Relaxed structures from a DFT study of Ruddlesden-Popper Sr2HfO4; (001) film at -2% biaxial strain

They can include metastable forms, forms that only their symmetry keeps from distorting, and reference structures, such as a clean host or a free molecule. Many lattices were held, and may come from another functional. Learned potentials proposed many of the starting structures, and made any amorphous part.

A crystal, started in the Ruddlesden–Popper n = 1 structure (Sr2HfO4), loosely relaxed in PBEsol while clamped as a (001) film:
{"group": "P2_1/c", "cell": {"a": 5.697, "b": 5.697, "c": 12.837, "beta": 90.24}, "sites": [["Hf", "2a", 0, 0, 0], ["Hf", "2d", 0.5, 0, 0.5], ["O", "4e", 0.0378, 0.0317, 0.1623], ["O", "4e", 0.2048, 0.7048, 0.9999], ["O", "4e", 0.2933, 0.2065, 0.9809], ["O", "4e", 0.4694, 0.0362, 0.6623], ["Sr", "4e", 0.0088, 0.0074, 0.6503], ["Sr", "4e", 0.4843, 0.0174, 0.1512]]}

A crystal, started in the Ruddlesden–Popper n = 1 structure (Sr2HfO4), loosely relaxed in PBEsol while clamped as a (001) film:
{"group": "P2_1/c", "cell": {"a": 6.995, "b": 5.697, "c": 5.697, "beta": 113.28}, "sites": [["Hf", "2c", 0, 0, 0.5], ["O", "4e", 0.0294, 0.7049, 0.3094], ["O", "4e", 0.324, 0.0472, 0.6453], ["Sr", "4e", 0.3013, 0.0114, 0.166]]}

A crystal, started in the Ruddlesden–Popper n = 1 structure (Sr2HfO4), relaxed in PBEsol while clamped as a (001) film:
{"group": "Pbca", "cell": {"a": 5.697, "b": 5.697, "c": 12.835}, "sites": [["Hf", "4b", 0, 0, 0.5], ["O", "8c", 0.0489, 0.0142, 0.3379], ["O", "8c", 0.2051, 0.205, 0.0157], ["Sr", "8c", 0.0102, 0.0226, 0.849]]}

A crystal, started in the Ruddlesden–Popper n = 1 structure (Sr2HfO4), relaxed in r2SCAN+rVV10 while clamped as a (001) film:
{"group": "Pbca", "cell": {"a": 5.686, "b": 5.686, "c": 12.944}, "sites": [["Hf", "4b", 0, 0, 0.5], ["O", "8c", 0.037, 0.0088, 0.3383], ["O", "8c", 0.204, 0.2039, 0.0116], ["Sr", "8c", 0.0084, 0.0153, 0.8491]]}

A crystal, started in the Ruddlesden–Popper n = 1 structure (Sr2HfO4), relaxed in LDA while clamped as a (001) film:
{"group": "Pbca", "cell": {"a": 5.651, "b": 5.651, "c": 12.716}, "sites": [["Hf", "4b", 0, 0, 0.5], ["O", "8c", 0.0507, 0.015, 0.3377], ["O", "8c", 0.2038, 0.2037, 0.0164], ["Sr", "8c", 0.0098, 0.0243, 0.8489]]}
